Relaxed surfaces of Rh4ZrIr (P4/mmm)

Miller indices refer to the conventional cell with roughly a = 3.9 Å, c = 11.7 Å. A slab's termination, or an adsorbate's site, needn't be the most stable one. Unless it was free, the lattice is the bulk crystal's, which may come from another functional.

A (113) slab (10 Ir, 40 Rh and 10 Zr atoms), relaxed in r2SCAN:
60
Lattice="5.5017 0 0 2.7509 14.3429 0 0 0 24.1119" pbc="T T F"
Zr 5.502 3.185 7.523
Zr 2.751 8.028 7.542
Rh 1.406 0.701 7.622
Rh 4.095 0.701 7.622
Ir 2.751 3.125 7.574
Rh 1.376 5.628 7.565
Rh 4.126 5.628 7.565
Ir 5.502 8.051 7.628
Rh 4.137 10.446 7.734
Rh 6.867 10.446 7.734
Rh 2.751 12.749 7.691
Rh 5.502 12.739 7.654
Zr 2.751 1.593 9.8
Ir 5.502 1.605 9.75
Rh 1.365 3.992 9.756
Rh 4.137 3.992 9.756
Zr 5.502 6.387 9.757
Ir 2.751 6.46 9.773
Rh 4.105 8.843 9.849
Rh 6.898 8.843 9.849
Rh 2.751 11.166 9.816
Rh 4.116 13.499 9.837
Rh 6.887 13.499 9.837
Rh 5.502 11.175 9.904
Zr 2.751 4.805 12.025
Ir 5.502 4.839 12.037
Ir 2.751 0.007 12.075
Zr 5.502 0.041 12.087
Rh 1.375 2.423 12.056
Rh 4.126 2.423 12.056
Rh 4.122 7.276 12.06
Rh 6.881 7.276 12.06
Rh 2.751 9.595 12.056
Rh 5.502 9.595 12.056
Rh 4.122 11.913 12.052
Rh 6.881 11.913 12.052
Rh 5.502 8.014 14.208
Zr 5.502 3.253 14.312
Rh 1.386 5.69 14.275
Rh 4.116 5.69 14.275
Rh 2.751 8.023 14.295
Rh 4.105 10.346 14.263
Rh 6.898 10.346 14.263
Ir 2.751 12.729 14.339
Rh 1.386 0.854 14.356
Rh 4.115 0.854 14.356
Ir 2.751 3.241 14.362
Zr 5.502 12.802 14.355
Rh 2.751 6.44 16.421
Rh 4.137 8.744 16.378
Rh 6.867 8.744 16.378
Ir 5.502 1.722 16.538
Rh 1.345 4.146 16.49
Rh 4.157 4.146 16.49
Rh 5.502 6.45 16.458
Ir 5.502 11.138 16.484
Rh 4.126 13.561 16.547
Rh 6.877 13.561 16.547
Zr 2.751 1.662 16.589
Zr 2.751 11.162 16.57

A (112) slab (10 Ir, 40 Rh and 10 Zr atoms), relaxed in r2SCAN with the first 23 atoms held:
60
Lattice="5.5017 0 0 0 12.957 0 0 0 26.9963" pbc="T T F"
Rh 1.375 4.726 11.236
Rh 4.126 4.726 11.236
Ir 0 2.325 11.629
Zr 2.751 2.376 11.652
Rh 1.375 12.887 12.025
Rh 4.126 12.887 12.025
Rh 0 10.621 12.481
Rh 2.751 10.621 12.481
Rh 1.375 8.355 12.938
Rh 4.126 8.355 12.938
Zr 2.751 5.909 13.31
Ir 0 5.959 13.333
Rh 1.375 3.558 13.726
Rh 4.126 3.558 13.726
Zr 0 1.208 14.143
Ir 2.751 1.157 14.119
Rh 1.375 11.719 14.515
Rh 4.126 11.719 14.515
Rh 0 9.453 14.972
Rh 2.751 9.453 14.972
Rh 1.375 7.187 15.428
Rh 4.126 7.187 15.428
Zr 0 4.741 15.8
Rh 0 12.84 7.697
Rh 2.751 12.856 7.66
Rh 1.376 10.663 8.095
Rh 4.126 10.663 8.095
Zr 2.751 8.252 8.319
Ir 0 8.299 8.412
Rh 1.372 5.936 8.777
Rh 4.129 5.936 8.777
Zr 0 3.512 9.157
Ir 2.751 3.517 9.222
Rh 1.397 1.174 9.518
Rh 4.105 1.174 9.518
Rh 2.751 11.778 10.015
Rh 0 11.789 10.066
Rh 1.394 9.473 10.471
Rh 4.108 9.473 10.471
Zr 0 7.072 10.811
Ir 2.751 7.142 10.809
Ir 2.751 4.753 15.877
Rh 1.386 2.386 16.235
Rh 4.116 2.386 16.235
Zr 2.751 0.03 16.63
Ir 0 12.921 16.622
Rh 1.35 10.561 16.981
Rh 4.151 10.561 16.981
Rh 2.751 8.218 17.429
Rh 0 8.222 17.535
Rh 1.34 5.966 17.848
Rh 4.162 5.966 17.848
Ir 0 3.596 18.245
Zr 2.751 3.536 18.32
Rh 1.377 1.146 18.674
Rh 4.125 1.146 18.674
Ir 2.751 11.727 19.011
Zr 0 11.746 19.099
Rh 1.374 9.456 19.346
Rh 4.128 9.456 19.346

A (001) slab (2 Ir, 8 Rh and 2 Zr atoms), relaxed in r2SCAN with the first 4 atoms held:
12
Lattice="3.8903 0 0 0 3.8903 0 0 0 24.8734" pbc="T T F"
Zr 0 0 11.414
Ir 1.945 1.945 11.359
Rh 1.945 0 13.365
Rh 0 1.945 13.365
Rh 0 0 7.542
Rh 1.945 1.945 7.549
Rh 1.945 0 9.323
Rh 0 1.945 9.323
Ir 1.945 1.945 15.337
Zr 0 0 15.365
Rh 1.945 0 17.254
Rh 0 1.945 17.254

A (111) slab (8 Ir, 32 Rh and 8 Zr atoms), relaxed in r2SCAN with the first 16 atoms held:
48
Lattice="5.5017 0 0 2.7509 12.0492 0 0 0 24.8319" pbc="T T F"
Rh 1.375 0.238 11.06
Rh 4.126 0.238 11.06
Ir 2.751 6.408 11.095
Zr 5.502 6.354 11.082
Rh 1.375 4.14 11.976
Rh 4.126 4.14 11.976
Rh 2.751 10.165 11.976
Rh 5.502 10.165 11.976
Zr 2.751 1.927 12.869
Ir 5.502 1.873 12.856
Rh 4.126 8.043 12.891
Rh 6.877 8.043 12.891
Rh 4.126 11.66 13.739
Rh 6.877 11.66 13.739
Zr 2.751 5.726 13.76
Ir 5.502 5.78 13.773
Ir 5.502 3.082 7.62
Zr 2.751 3.152 7.577
Rh 4.129 9.246 7.703
Rh 6.875 9.246 7.703
Rh 1.351 0.9 8.441
Rh 4.151 0.9 8.441
Zr 2.751 7.039 8.422
Ir 5.502 7.087 8.49
Rh 1.368 4.811 9.197
Rh 4.134 4.811 9.197
Rh 2.751 10.808 9.227
Rh 5.502 10.868 9.3
Ir 2.751 2.536 10.123
Zr 5.502 2.545 10.18
Rh 4.11 8.645 10.249
Rh 6.893 8.645 10.249
Rh 1.359 3.51 14.646
Rh 4.142 3.51 14.646
Rh 2.751 9.542 14.637
Rh 5.502 9.492 14.595
Ir 2.751 1.226 15.602
Zr 5.502 1.304 15.589
Rh 4.102 7.331 15.613
Rh 6.902 7.331 15.613
Rh 4.141 11.019 16.301
Rh 6.862 11.019 16.301
Ir 2.751 5.138 16.365
Zr 5.502 5.13 16.433
Rh 5.502 8.952 17.124
Rh 1.409 2.939 17.223
Rh 4.092 2.939 17.223
Rh 2.751 8.985 17.16
